Relaxed structures from a DFT study of interstitial Cu at the 30° Shockley partial in Ge (Fd-3m)

They can include metastable forms and reference structures, such as a clean host or a free molecule. Learned potentials proposed many of the starting structures, and made any amorphous part.

The defect in the dipole's cell (CuGe576, charge -1), relaxed in r2SCAN:
577
Lattice="21.4749 -19.7064 0.976 20.3655 19.7064 -0.8394 0 0 16.0607" pbc="T T T"
Ge 12.511 9.429 -0.343
Ge 28.774 10.248 -0.272
Ge 17.224 6.151 -0.165
Ge 26.499 6.957 -0.183
Ge 19.524 9.422 -0.151
Ge 26.474 9.408 -0.193
Ge 14.848 10.252 -0.219
Ge 14.869 12.726 -0.203
Ge 21.946 2.861 -0.052
Ge 17.28 3.692 -0.094
Ge 24.25 3.683 -0.077
Ge 24.192 6.138 -0.133
Ge 19.547 6.963 -0.134
Ge 21.846 10.237 -0.144
Ge 21.851 12.696 -0.114
Ge 17.213 13.531 -0.127
Ge 24.167 13.514 -0.139
Ge 24.204 15.972 -0.072
Ge 17.268 15.995 -0.043
Ge 19.613 16.816 -0.022
Ge 19.748 -0.415 0.088
Ge 15.2 0.407 0.075
Ge 22.047 0.405 0.065
Ge 12.936 -0.428 0.157
Ge 12.97 -2.9 0.291
Ge 26.89 -2.867 0.262
Ge 29.295 -6.986 0.417
Ge 31.619 -3.687 0.444
Ge 10.748 -6.303 0.467
Ge 31.618 -6.154 0.519
Ge 10.741 -3.897 0.464
Ge 8.411 -7.026 0.59
Ge 6.142 -2.895 0.707
Ge 33.94 -2.804 0.691
Ge 6.206 -0.409 0.884
Ge 3.951 0.429 0.983
Ge 41.287 -0.418 1.125
Ge 39 0.421 1.195
Ge 4.235 2.888 1.21
Ge 6.604 3.689 1.287
Ge 6.65 6.157 1.371
Cu 34.432 -0.207 1.545
Ge 34.577 3.747 1.546
Ge 34.586 6.188 1.56
Ge 8.999 6.946 1.58
Ge 11.35 10.282 1.636
Ge 13.713 6.141 1.744
Ge 29.967 6.999 1.681
Ge 29.947 9.44 1.702
Ge 9.602 -0.653 1.799
Ge 11.437 2.813 1.755
Ge 32.283 2.92 1.759
Ge 13.756 3.675 1.832
Ge 27.674 6.146 1.811
Ge 16.04 6.968 1.825
Ge 16.026 9.434 1.799
Ge 25.316 10.226 1.823
Ge 25.314 12.676 1.847
Ge 18.46 2.865 1.938
Ge 25.426 2.863 1.93
Ge 20.773 3.683 1.943
Ge 27.723 3.69 1.867
Ge 20.715 6.139 1.883
Ge 23.029 6.956 1.874
Ge 23.003 9.41 1.859
Ge 18.357 10.246 1.852
Ge 18.37 12.709 1.882
Ge 20.699 13.523 1.902
Ge 30.137 -0.373 2.042
Ge 25.562 0.406 2.02
Ge 20.749 15.983 1.977
Ge 23.074 16.809 1.96
Ge 16.288 -0.419 2.136
Ge 23.259 -0.416 2.061
Ge 11.751 0.385 2.137
Ge 18.587 0.41 2.092
Ge 18.763 -16.809 2.208
Ge 21.086 -15.984 2.183
Ge 21.068 -3.689 2.21
Ge 16.421 -2.875 2.228
Ge 23.38 -2.871 2.213
Ge 21.139 -13.524 2.257
Ge 16.524 -12.689 2.32
Ge 23.464 -12.707 2.269
Ge 16.525 -10.24 2.342
Ge 23.479 -10.245 2.3
Ge 18.836 -9.418 2.299
Ge 25.807 -9.433 2.344
Ge 18.812 -6.964 2.284
Ge 25.795 -6.968 2.323
Ge 21.124 -6.145 2.27
Ge 14.129 -3.711 2.296
Ge 28.086 -3.68 2.314
Ge 14.172 -6.166 2.353
Ge 28.122 -6.148 2.399
Ge 9.583 -3.01 2.438
Ge 30.403 -2.817 2.376
Ge 32.351 0.548 2.416
Ge 30.494 -10.273 2.508
Ge 11.897 -9.464 2.466
Ge 11.882 -7.025 2.487
Ge 32.84 -6.935 2.56
Ge 7.256 -6.218 2.616
Ge 35.167 -6.055 2.729
Ge 7.278 -3.779 2.659
Ge 35.2 -3.538 2.773
Ge 7.582 0.376 2.808
Ge 37.599 -2.833 2.938
Ge 2.835 -0.424 2.983
Ge 0.553 0.42 3.048
Ge 37.887 -0.384 3.218
Ge 35.649 0.502 3.34
Ge 7.804 2.825 3.275
Ge 35.737 2.939 3.53
Ge 10.179 6.086 3.624
Ge 33.432 7.009 3.581
Ge 10.175 3.588 3.688
Ge 31.113 3.867 3.697
Ge 31.099 6.275 3.702
Ge 12.514 6.947 3.723
Ge 12.515 9.433 3.672
Ge 28.791 10.234 3.738
Ge 17.218 6.145 3.849
Ge 26.51 6.963 3.826
Ge 26.48 9.415 3.819
Ge 14.843 10.282 3.777
Ge 14.852 12.77 3.782
Ge 14.951 2.856 3.884
Ge 28.88 2.881 3.876
Ge 17.273 3.683 3.922
Ge 24.258 3.682 3.934
Ge 24.203 6.138 3.878
Ge 19.542 6.961 3.88
Ge 19.524 9.421 3.861
Ge 21.846 10.238 3.869
Ge 21.858 12.697 3.896
Ge 17.205 13.543 3.885
Ge 24.179 13.515 3.872
Ge 24.226 15.975 3.936
Ge 28.914 0.409 4.01
Ge 21.954 2.863 3.96
Ge 17.256 16.007 3.965
Ge 19.604 16.817 4
Ge 19.796 -0.412 4.088
Ge 26.646 -0.414 4.086
Ge 15.075 0.404 4.123
Ge 22.095 0.408 4.065
Ge 22.222 -16.813 4.182
Ge 24.562 -15.985 4.202
Ge 17.594 -3.695 4.235
Ge 24.559 -3.693 4.245
Ge 19.896 -2.868 4.206
Ge 12.768 -0.455 4.235
Ge 17.66 -15.945 4.25
Ge 17.687 -13.5 4.308
Ge 24.622 -13.523 4.28
Ge 19.997 -12.686 4.276
Ge 26.961 -12.711 4.344
Ge 19.999 -10.232 4.304
Ge 22.317 -9.419 4.304
Ge 15.345 -6.973 4.348
Ge 22.293 -6.962 4.289
Ge 24.613 -6.151 4.314
Ge 17.65 -6.148 4.292
Ge 12.971 -2.903 4.312
Ge 26.874 -2.864 4.281
Ge 13.068 -10.267 4.443
Ge 26.987 -10.241 4.366
Ge 15.367 -9.423 4.359
Ge 29.336 -6.94 4.434
Ge 29.326 -9.425 4.486
Ge 10.7 -6.175 4.49
Ge 31.673 -6.074 4.527
Ge 10.684 -3.711 4.496
Ge 31.689 -3.576 4.456
Ge 8.407 -7.025 4.605
Ge 6.186 -2.925 4.712
Ge 34.077 -2.791 4.842
Ge 6.404 -0.458 4.829
Ge 4.104 0.409 4.947
Ge 32.318 0.635 4.991
Ge 41.254 -0.421 5.19
Ge 4.259 2.879 5.212
Ge 34.479 -0.375 5.3
Ge 38.978 0.426 5.267
Ge 6.619 3.681 5.281
Ge 6.66 6.152 5.375
Ge 34.584 3.809 5.523
Ge 32.293 2.996 5.623
Ge 34.588 6.235 5.578
Ge 9.005 6.944 5.589
Ge 11.346 10.283 5.649
Ge 29.956 7.015 5.743
Ge 29.943 9.451 5.744
Ge 11.406 2.795 5.785
Ge 13.703 6.129 5.763
Ge 27.664 6.154 5.833
Ge 16.032 6.967 5.832
Ge 16.02 9.439 5.797
Ge 25.315 10.223 5.837
Ge 18.465 2.865 5.948
Ge 13.74 3.656 5.852
Ge 27.709 3.7 5.874
Ge 20.717 6.14 5.893
Ge 23.031 6.955 5.883
Ge 23.003 9.409 5.872
Ge 18.356 10.243 5.861
Ge 18.373 12.706 5.885
Ge 25.308 12.673 5.868
Ge 20.704 13.521 5.911
Ge 30.264 -0.36 5.953
Ge 25.416 2.867 5.954
Ge 20.776 3.684 5.955
Ge 20.762 15.98 5.983
Ge 23.09 16.809 5.966
Ge 16.326 -0.42 6.1
Ge 23.222 -0.416 6.111
Ge 18.615 0.411 6.072
Ge 25.511 0.411 6.085
Ge 18.769 -16.806 6.237
Ge 21.09 -15.978 6.21
Ge 21.064 -3.688 6.229
Ge 16.425 -2.876 6.234
Ge 23.374 -2.871 6.231
Ge 21.14 -13.519 6.276
Ge 16.533 -12.676 6.33
Ge 23.465 -12.698 6.289
Ge 23.483 -10.236 6.316
Ge 18.838 -9.413 6.317
Ge 18.81 -6.961 6.305
Ge 25.806 -6.957 6.337
Ge 21.122 -6.144 6.29
Ge 14.135 -3.714 6.317
Ge 28.103 -3.659 6.324
Ge 11.576 0.358 6.259
Ge 16.528 -10.229 6.358
Ge 25.814 -9.422 6.362
Ge 14.178 -6.168 6.36
Ge 28.137 -6.13 6.41
Ge 30.436 -2.799 6.39
Ge 30.496 -10.275 6.522
Ge 11.897 -9.464 6.454
Ge 11.886 -7.028 6.45
Ge 32.837 -6.935 6.579
Ge 7.249 -6.225 6.637
Ge 9.55 -3 6.588
Ge 7.255 -3.788 6.708
Ge 35.181 -6.136 6.785
Ge 35.222 -3.663 6.861
Ge 2.916 -0.424 6.946
Ge 7.396 0.413 6.932
Ge 37.586 -2.868 6.967
Ge 0.635 0.419 7.024
Ge 37.754 -0.4 7.248
Ge 9.533 -0.647 7.263
Ge 7.767 2.847 7.309
Ge 35.451 0.457 7.399
Ge 35.66 2.923 7.505
Ge 10.169 6.087 7.642
Ge 33.429 7.025 7.605
Ge 10.156 3.593 7.709
Ge 31.156 3.717 7.7
Ge 31.135 6.175 7.71
Ge 12.507 6.943 7.738
Ge 12.514 9.428 7.684
Ge 26.497 6.961 7.845
Ge 26.473 9.411 7.836
Ge 14.854 10.243 7.8
Ge 28.773 10.251 7.757
Ge 14.879 12.713 7.814
Ge 14.967 2.855 7.895
Ge 28.871 2.895 7.882
Ge 17.281 3.691 7.931
Ge 24.19 6.14 7.896
Ge 17.225 6.151 7.856
Ge 19.548 6.963 7.892
Ge 19.525 9.422 7.874
Ge 21.847 10.235 7.884
Ge 21.851 12.694 7.913
Ge 17.219 13.524 7.898
Ge 24.169 13.512 7.89
Ge 29.061 0.445 7.962
Ge 21.943 2.863 7.978
Ge 24.247 3.686 7.952
Ge 17.281 15.986 7.976
Ge 24.206 15.97 7.958
Ge 19.623 16.811 8.008
Ge 19.743 -0.413 8.118
Ge 26.756 -0.408 8.066
Ge 15.202 0.406 8.104
Ge 22.041 0.407 8.094
Ge 22.245 -16.814 8.192
Ge 24.581 -15.987 8.208
Ge 19.885 -2.868 8.223
Ge 12.938 -0.429 8.186
Ge 17.619 -15.977 8.263
Ge 17.664 -13.519 8.325
Ge 24.631 -13.525 8.289
Ge 19.982 -12.7 8.292
Ge 19.995 -10.242 8.319
Ge 22.314 -9.422 8.32
Ge 22.297 -6.963 8.302
Ge 17.638 -6.146 8.31
Ge 24.62 -6.146 8.327
Ge 17.584 -3.691 8.253
Ge 24.566 -3.686 8.257
Ge 12.97 -2.9 8.321
Ge 26.888 -2.861 8.293
Ge 26.97 -12.72 8.354
Ge 26.989 -10.248 8.38
Ge 15.36 -9.425 8.377
Ge 15.333 -6.975 8.367
Ge 13.048 -10.238 8.465
Ge 29.325 -9.429 8.5
Ge 29.328 -6.944 8.451
Ge 10.748 -6.304 8.498
Ge 31.664 -6.085 8.549
Ge 10.742 -3.897 8.495
Ge 31.665 -3.588 8.486
Ge 8.41 -7.024 8.62
Ge 6.144 -2.897 8.738
Ge 34.04 -2.825 8.876
Ge 6.212 -0.412 8.916
Ge 3.96 0.428 9.017
Ge 41.303 -0.423 9.15
Ge 39.018 0.418 9.213
Ge 4.239 2.887 9.241
Ge 6.607 3.688 9.317
Ge 34.273 -0.386 9.398
Ge 6.65 6.155 9.402
Ge 34.569 3.769 9.555
Ge 34.585 6.208 9.59
Ge 8.998 6.941 9.61
Ge 29.958 7.013 9.717
Ge 29.943 9.45 9.737
Ge 11.347 10.27 9.663
Ge 9.605 -0.654 9.83
Ge 11.437 2.81 9.785
Ge 32.258 3.012 9.75
Ge 13.713 6.137 9.772
Ge 27.667 6.156 9.843
Ge 16.043 6.957 9.849
Ge 16.031 9.418 9.82
Ge 13.756 3.672 9.861
Ge 27.713 3.703 9.897
Ge 20.713 6.141 9.913
Ge 23.028 6.956 9.905
Ge 23.002 9.411 9.89
Ge 18.359 10.239 9.879
Ge 25.315 10.226 9.854
Ge 18.374 12.7 9.909
Ge 25.313 12.676 9.879
Ge 20.701 13.518 9.931
Ge 18.459 2.869 9.968
Ge 25.419 2.868 9.961
Ge 20.773 3.684 9.974
Ge 20.752 15.977 10.009
Ge 23.076 16.806 9.991
Ge 23.246 -0.415 10.092
Ge 30.089 -0.385 10.052
Ge 18.586 0.413 10.123
Ge 25.544 0.411 10.051
Ge 18.768 -16.815 10.238
Ge 21.091 -15.986 10.213
Ge 21.064 -3.688 10.239
Ge 23.375 -2.87 10.241
Ge 16.287 -0.417 10.167
Ge 11.753 0.383 10.167
Ge 21.14 -13.526 10.287
Ge 23.466 -12.707 10.3
Ge 23.481 -10.245 10.33
Ge 18.835 -9.418 10.329
Ge 18.811 -6.964 10.314
Ge 21.123 -6.145 10.3
Ge 14.129 -3.709 10.327
Ge 28.083 -3.676 10.345
Ge 16.421 -2.873 10.259
Ge 16.527 -12.686 10.35
Ge 16.524 -10.236 10.373
Ge 25.809 -9.431 10.375
Ge 25.797 -6.966 10.352
Ge 14.172 -6.163 10.384
Ge 28.126 -6.143 10.43
Ge 30.404 -2.816 10.423
Ge 32.245 0.654 10.36
Ge 30.493 -10.279 10.537
Ge 11.895 -9.458 10.504
Ge 11.881 -7.02 10.521
Ge 9.583 -3.011 10.469
Ge 32.841 -6.951 10.592
Ge 7.256 -6.22 10.649
Ge 7.279 -3.781 10.691
Ge 35.192 -6.167 10.788
Ge 7.585 0.373 10.84
Ge 35.237 -3.701 10.858
Ge 37.607 -2.897 10.97
Ge 2.839 -0.427 11.014
Ge 0.557 0.416 11.077
Ge 37.898 -0.439 11.212
Ge 35.637 0.39 11.326
Ge 7.804 2.822 11.306
Ge 35.698 2.877 11.51
Ge 33.433 7.003 11.62
Ge 10.174 3.583 11.718
Ge 31.105 3.876 11.739
Ge 10.177 6.078 11.653
Ge 31.094 6.284 11.735
Ge 12.513 9.417 11.7
Ge 12.511 6.935 11.751
Ge 14.854 10.227 11.812
Ge 28.791 10.233 11.777
Ge 14.873 12.691 11.828
Ge 14.951 2.857 11.915
Ge 28.871 2.889 11.901
Ge 17.217 6.146 11.882
Ge 24.202 6.139 11.911
Ge 19.541 6.96 11.912
Ge 26.509 6.966 11.861
Ge 19.523 9.42 11.893
Ge 26.479 9.417 11.852
Ge 21.845 10.237 11.901
Ge 21.858 12.696 11.929
Ge 17.209 13.513 11.919
Ge 24.178 13.514 11.904
Ge 28.903 0.419 12.037
Ge 21.953 2.864 11.993
Ge 17.273 3.685 11.954
Ge 24.258 3.683 11.969
Ge 17.259 15.974 12.008
Ge 24.226 15.974 11.969
Ge 19.6 16.806 12.031
Ge 19.794 -0.41 12.121
Ge 26.637 -0.413 12.107
Ge 22.092 0.409 12.099
Ge 22.223 -16.818 12.213
Ge 24.562 -15.988 12.232
Ge 19.895 -2.867 12.237
Ge 15.075 0.404 12.155
Ge 17.635 -15.986 12.273
Ge 17.67 -13.527 12.337
Ge 24.62 -13.527 12.311
Ge 19.985 -12.704 12.304
Ge 19.991 -10.245 12.333
Ge 22.31 -9.427 12.334
Ge 22.288 -6.969 12.317
Ge 24.609 -6.155 12.342
Ge 17.649 -6.149 12.323
Ge 17.593 -3.694 12.266
Ge 24.552 -3.696 12.271
Ge 12.971 -2.902 12.344
Ge 26.863 -2.864 12.308
Ge 12.768 -0.454 12.267
Ge 26.959 -12.716 12.374
Ge 26.983 -10.247 12.397
Ge 15.366 -9.423 12.39
Ge 15.344 -6.972 12.379
Ge 13.069 -10.27 12.477
Ge 29.322 -9.435 12.515
Ge 29.329 -6.952 12.464
Ge 10.699 -6.172 12.524
Ge 10.683 -3.71 12.529
Ge 31.68 -3.606 12.494
Ge 8.407 -7.025 12.64
Ge 31.668 -6.1 12.559
Ge 6.186 -2.926 12.743
Ge 34.074 -2.868 12.858
Ge 6.403 -0.459 12.861
Ge 32.321 0.617 12.906
Ge 4.101 0.406 12.979
Ge 41.236 -0.427 13.206
Ge 4.256 2.875 13.243
Ge 34.46 -0.448 13.327
Ge 38.953 0.41 13.283
Ge 6.617 3.676 13.311
Ge 6.656 6.146 13.405
Ge 34.592 3.75 13.55
Ge 32.294 2.961 13.642
Ge 34.593 6.193 13.601
Ge 9.001 6.935 13.618
Ge 11.34 10.262 13.676
Ge 11.405 2.794 13.816
Ge 13.701 6.128 13.795
Ge 29.963 7.002 13.788
Ge 16.023 9.427 13.845
Ge 29.946 9.442 13.78
Ge 13.739 3.656 13.883
Ge 27.716 3.699 13.912
Ge 20.716 6.141 13.926
Ge 27.666 6.152 13.866
Ge 16.033 6.959 13.873
Ge 23.03 6.955 13.917
Ge 23.001 9.409 13.904
Ge 18.356 10.238 13.898
Ge 25.314 10.223 13.871
Ge 18.374 12.701 13.927
Ge 25.307 12.673 13.901
Ge 20.703 13.52 13.945
Ge 30.281 -0.379 13.953
Ge 18.464 2.867 13.981
Ge 25.421 2.865 13.987
Ge 20.776 3.684 13.987
Ge 20.758 15.979 14.018
Ge 23.085 16.809 13.997
Ge 16.325 -0.419 14.132
Ge 23.228 -0.417 14.141
Ge 18.614 0.412 14.106
Ge 25.521 0.408 14.118
Ge 21.078 -15.987 14.236
Ge 18.754 -16.82 14.266
Ge 21.131 -13.527 14.306
Ge 23.457 -12.705 14.318
Ge 23.477 -10.244 14.345
Ge 18.835 -9.42 14.347
Ge 18.809 -6.965 14.334
Ge 21.121 -6.147 14.319
Ge 14.135 -3.714 14.348
Ge 21.064 -3.69 14.258
Ge 28.088 -3.668 14.344
Ge 16.425 -2.876 14.265
Ge 23.374 -2.872 14.262
Ge 11.575 0.358 14.291
Ge 16.529 -12.689 14.359
Ge 16.524 -10.239 14.386
Ge 25.807 -9.43 14.391
Ge 25.798 -6.965 14.365
Ge 14.178 -6.168 14.392
Ge 28.126 -6.141 14.438
Ge 30.422 -2.829 14.425
Ge 11.898 -9.468 14.487
Ge 11.886 -7.03 14.481
Ge 30.488 -10.288 14.551
Ge 32.826 -6.964 14.612
Ge 9.549 -2.999 14.619
Ge 7.248 -6.224 14.67
Ge 7.255 -3.787 14.74
Ge 35.183 -6.197 14.799
Ge 35.202 -3.749 14.871
Ge 37.56 -2.908 14.996
Ge 2.899 -0.423 14.973
Ge 7.394 0.413 14.963
Ge 0.611 0.415 15.05
Ge 9.531 -0.646 15.293
Ge 37.765 -0.441 15.266
Ge 7.766 2.847 15.34
Ge 35.486 0.404 15.527
Ge 35.663 2.881 15.548
Ge 33.438 7.001 15.632
Ge 10.155 3.593 15.74
Ge 10.168 6.088 15.674
Ge 31.152 6.132 15.745
Ge 31.187 3.66 15.757
Ge 12.506 6.944 15.771
Ge 33.001 -0.608 15.883
Ge 14.966 2.856 15.927
Ge 28.885 2.88 15.913
Ge 29.096 0.432 15.995
Ge 26.78 -0.413 16.093
Ge 22.233 -16.819 16.221
Ge 24.57 -15.994 16.236
Ge 17.609 -15.983 16.293
Ge 24.621 -13.535 16.318
Ge 19.979 -12.703 16.323
Ge 19.993 -10.244 16.349
Ge 22.297 -6.965 16.332
Ge 17.638 -6.149 16.34
Ge 17.585 -3.693 16.283
Ge 24.567 -3.688 16.287
Ge 19.887 -2.87 16.254
Ge 17.661 -13.525 16.355
Ge 26.959 -12.734 16.383
Ge 26.974 -10.267 16.41
Ge 15.36 -9.431 16.406
Ge 22.313 -9.424 16.35
Ge 15.333 -6.98 16.397
Ge 24.619 -6.148 16.358
Ge 13.052 -10.256 16.49
Ge 29.305 -9.458 16.529
